Relaxed structures: CaSnO3/NaSbO3 on LSAT(001)

Each layer is strained to the substrate's lattice, and an alloy is one ordered cell. In a superlattice, the layers' middles were held while the interfaces relaxed.

A superlattice of the two layers (Ca11Na13O72Sb13Sn11), relaxed in r2SCAN:
120
Lattice="5.463 0 0 0 5.463 0 0 0 47.0298" pbc="T T T"
Sn 0.023 0.025 -0.003
Sb 2.715 2.769 0.011
O 3.832 1.211 0.48
O 4.303 3.884 0.486
O 0.497 0.177 2.018
Ca 5.406 2.488 1.996
O 2.229 2.908 1.99
Ca 2.779 5.236 1.994
O 3.777 1.07 3.613
O 4.409 3.799 3.611
Sn 5.454 0.009 4.027
Sn 2.742 2.742 4.035
O 1.06 1.676 4.435
O 1.673 4.403 4.434
Ca 2.667 0.269 6.036
O 3.268 2.555 6.04
Ca 0.065 3.002 6.037
O 4.929 5.287 6.035
O 1.062 1.66 7.615
O 1.669 4.392 7.615
Sn 0 0 8.047
Sn 2.732 2.732 8.047
O 3.794 1.071 8.479
O 4.401 3.803 8.479
O 0.539 0.181 10.059
Ca 5.398 2.463 10.059
O 2.193 2.913 10.059
Ca 2.796 5.195 10.059
O 3.794 1.071 11.639
O 4.401 3.803 11.639
Sn 0 0 12.071
Sn 2.732 2.732 12.071
O 1.062 1.66 12.503
O 1.669 4.392 12.503
Ca 2.667 0.268 14.083
O 3.27 2.55 14.083
Ca 0.065 3 14.083
O 4.924 5.282 14.083
O 1.662 4.386 15.648
O 1.064 1.657 15.654
Sn 5.46 0.001 16.091
Sn 2.731 2.733 16.092
O 3.785 1.065 16.516
O 4.4 3.803 16.534
O 0.533 0.173 18.094
Ca 5.393 2.474 18.133
O 2.2 2.919 18.094
Ca 2.793 5.202 18.116
O 3.819 1.106 19.661
O 4.386 3.811 19.764
Sn 0.014 0.012 20.103
Sn 2.703 2.722 20.107
O 1.004 1.711 20.456
O 1.643 4.378 20.528
Ca 0.052 3.003 22.04
Na 2.687 0.198 22.06
O 3.227 2.559 22.163
O 4.969 5.335 22.165
O 1.097 1.609 23.689
O 1.571 4.287 23.658
Sb 5.437 0.003 24.053
Sb 2.744 2.712 24.05
O 4.371 3.818 24.379
O 3.836 1.11 24.463
O 0.492 0.116 25.958
Na 5.427 2.526 25.984
O 2.245 2.867 25.96
Na 2.764 5.248 25.999
O 3.861 1.138 27.535
O 4.333 3.872 27.525
Sb 2.732 2.731 27.877
Sb 0.001 5.462 27.877
O 1.124 1.598 28.215
O 1.607 4.33 28.22
Na 2.693 0.198 29.799
O 3.212 2.609 29.789
Na 0.04 2.929 29.798
O 4.984 5.339 29.79
O 1.126 1.596 31.363
O 1.606 4.328 31.363
Sb 0 0 31.707
Sb 2.732 2.732 31.707
O 3.857 1.135 32.051
O 4.337 3.867 32.051
O 0.48 0.123 33.622
Na 5.423 2.534 33.622
O 2.251 2.854 33.622
Na 2.771 5.265 33.622
O 3.857 1.135 35.193
O 4.337 3.867 35.193
Sb 0 0 35.538
Sb 2.732 2.732 35.538
O 1.126 1.596 35.882
O 1.606 4.328 35.882
Na 2.692 0.198 37.453
O 3.212 2.609 37.453
Na 0.04 2.929 37.453
O 4.983 5.34 37.453
O 1.127 1.59 39.02
O 1.604 4.322 39.02
Sb 2.73 2.726 39.372
Sb 0.001 5.457 39.372
O 3.858 1.129 39.711
O 4.337 3.861 39.71
O 0.485 0.116 41.286
Na 5.422 2.521 41.281
O 2.246 2.846 41.283
Na 2.774 5.255 41.286
O 3.862 1.131 42.843
O 4.336 3.852 42.836
Sb 2.739 2.72 43.201
Sb 5.461 5.449 43.203
O 1.145 1.573 43.558
O 1.606 4.304 43.552
Na 2.713 0.199 45.069
O 3.222 2.589 45.131
Na 0.033 2.933 45.069
O 4.978 5.312 45.086
O 1.048 1.782 46.793
O 1.764 4.461 46.788
